Relaxed structures: P4/nmm Ta2Se(001) on Fm-3m Ir(111)

5 cells of Ta2Se(001) on 9 of Ir(111), with [110] along [1-21]; the film is strained by +2.5% and −1.4% in the plane and −0.1% along its normal. The learned potential PET-MAD placed the film on the substrate, for up to three pairs of terminations. DFT then relaxed up to 6 Å on each side of the interface, with the rest of the substrate held and the rest of the film rigid, and the same atoms of each slab alone.

The interface (54 Ir, 20 Se and 40 Ta atoms), relaxed in r2SCAN+rVV10:
114
Lattice="0 4.694 0 -12.1952 -2.347 0 0 0 44.8" pbc="T T F"
Ir -10.836 -1.566 7.197
Ir -12.191 0.781 7.197
Ir -9.481 0.781 7.197
Ir -6.771 0.781 7.197
Ir -4.061 0.781 7.197
Ir -1.351 0.781 7.197
Ir -8.126 3.128 7.197
Ir -5.416 3.128 7.197
Ir -2.706 3.128 7.197
Ir -12.193 -0.784 9.362
Ir -9.482 -0.784 9.362
Ir -6.772 -0.784 9.362
Ir -10.838 1.563 9.362
Ir -8.127 1.563 9.362
Ir -5.417 1.563 9.362
Ir -2.707 1.563 9.362
Ir -4.062 3.91 9.362
Ir -1.352 3.91 9.362
Ir -10.84 0 11.563
Ir -8.13 0 11.563
Ir -5.42 0 11.563
Ir -2.71 0 11.563
Ir 0 0 11.563
Ir -9.485 2.347 11.563
Ir -6.775 2.347 11.563
Ir -4.065 2.347 11.563
Ir -1.355 2.347 11.563
Ir -10.84 -1.556 13.79
Ir -8.133 -1.559 13.784
Ir -9.489 0.791 13.79
Ir -6.775 0.788 13.779
Ir -4.066 0.79 13.79
Ir -1.357 0.788 13.779
Ir -5.419 3.137 13.787
Ir -2.714 3.136 13.789
Ir -0.001 3.135 13.787
Ir -9.485 -0.77 15.992
Ir -6.781 -0.781 15.983
Ir -4.065 -0.767 16.006
Ir -10.842 1.578 15.997
Ir -8.123 1.566 15.983
Ir -5.424 1.57 15.986
Ir -2.707 1.569 15.986
Ir -0.011 1.565 15.986
Ir -1.355 3.912 15.985
Ir -10.853 0.005 18.162
Ir -8.154 0 18.182
Ir -5.432 0.004 18.187
Ir -2.708 0.004 18.197
Ir -12.175 2.347 18.189
Ir -6.753 2.349 18.175
Ir -1.365 2.349 18.182
Ir -9.466 2.351 18.17
Ir -4.061 2.352 18.157
Se -6.431 0.026 20.513
Se -1.538 0.029 20.48
Se -11.291 0.021 20.601
Se -8.871 2.371 20.583
Se -3.988 2.368 20.625
Ta -8.841 0.023 21.713
Ta -3.984 0.024 21.726
Ta -11.321 2.369 21.721
Ta -6.443 2.369 21.689
Ta -1.534 2.369 21.673
Ta -11.3 0.023 23.428
Ta -6.419 0.023 23.402
Ta -1.553 0.023 23.394
Ta -8.871 2.369 23.423
Ta -3.986 2.369 23.434
Ta -8.865 0.023 24.926
Ta -3.987 0.023 24.926
Ta -11.304 2.37 24.926
Ta -6.426 2.37 24.926
Ta -1.548 2.37 24.926
Ta -11.305 0.024 26.548
Ta -6.427 0.024 26.548
Ta -1.549 0.024 26.548
Ta -8.866 2.371 26.548
Ta -3.988 2.371 26.548
Se -8.867 0.022 27.757
Se -3.989 0.022 27.757
Se -11.306 2.369 27.757
Se -6.428 2.369 27.757
Se -1.55 2.369 27.757
Se -11.305 0.023 30.548
Se -6.427 0.023 30.548
Se -1.549 0.023 30.548
Se -8.866 2.37 30.548
Se -3.988 2.37 30.548
Ta -8.865 0.024 31.757
Ta -3.987 0.024 31.757
Ta -11.304 2.371 31.757
Ta -6.426 2.371 31.757
Ta -1.548 2.371 31.757
Ta -11.304 0.023 33.379
Ta -6.426 0.023 33.379
Ta -1.548 0.023 33.379
Ta -8.865 2.37 33.379
Ta -3.987 2.37 33.379
Ta -8.864 0.024 34.894
Ta -3.986 0.024 34.894
Ta -11.303 2.37 34.894
Ta -6.425 2.37 34.894
Ta -1.547 2.371 34.894
Ta -11.309 0.022 36.49
Ta -6.431 0.022 36.49
Ta -1.553 0.022 36.49
Ta -8.87 2.369 36.49
Ta -3.992 2.369 36.49
Se -8.869 0.024 37.694
Se -3.991 0.024 37.694
Se -11.308 2.371 37.694
Se -6.43 2.371 37.694
Se -1.552 2.371 37.694

The strained slab of P4/nmm Ta2Se(001) alone (20 Se and 40 Ta atoms), relaxed in r2SCAN+rVV10:
60
Lattice="0 4.694 0 -12.1952 -2.347 0 0 0 30.24" pbc="T T F"
Se -11.313 0.026 6.556
Se -6.435 0.026 6.555
Se -1.557 0.026 6.556
Se -8.874 2.373 6.556
Se -3.996 2.373 6.555
Ta -8.874 0.026 7.776
Ta -3.996 0.026 7.776
Ta -11.313 2.373 7.776
Ta -6.435 2.373 7.776
Ta -1.557 2.373 7.776
Ta -11.312 0.025 9.384
Ta -6.434 0.025 9.383
Ta -1.556 0.025 9.384
Ta -8.873 2.372 9.383
Ta -3.995 2.372 9.383
Ta -8.873 0.025 10.895
Ta -3.995 0.025 10.895
Ta -11.312 2.372 10.895
Ta -6.434 2.372 10.895
Ta -1.556 2.372 10.895
Ta -11.313 0.026 12.517
Ta -6.435 0.026 12.517
Ta -1.557 0.026 12.517
Ta -8.874 2.373 12.517
Ta -3.996 2.373 12.517
Se -8.874 0.023 13.726
Se -3.996 0.024 13.726
Se -11.313 2.37 13.726
Se -6.435 2.37 13.726
Se -1.557 2.37 13.726
Se -11.312 0.025 16.517
Se -6.434 0.025 16.517
Se -1.556 0.025 16.517
Se -8.873 2.372 16.517
Se -3.995 2.372 16.517
Ta -8.873 0.026 17.726
Ta -3.995 0.026 17.726
Ta -11.312 2.373 17.726
Ta -6.434 2.373 17.726
Ta -1.556 2.373 17.726
Ta -11.312 0.025 19.348
Ta -6.433 0.025 19.348
Ta -1.555 0.025 19.348
Ta -8.873 2.372 19.348
Ta -3.994 2.372 19.348
Ta -8.871 0.026 20.864
Ta -3.993 0.026 20.864
Ta -11.31 2.372 20.864
Ta -6.432 2.372 20.864
Ta -1.554 2.372 20.864
Ta -11.317 0.024 22.46
Ta -6.439 0.024 22.46
Ta -1.561 0.024 22.46
Ta -8.878 2.371 22.46
Ta -4 2.371 22.46
Se -8.877 0.026 23.663
Se -3.999 0.026 23.663
Se -11.316 2.373 23.663
Se -6.438 2.373 23.663
Se -1.56 2.373 23.663
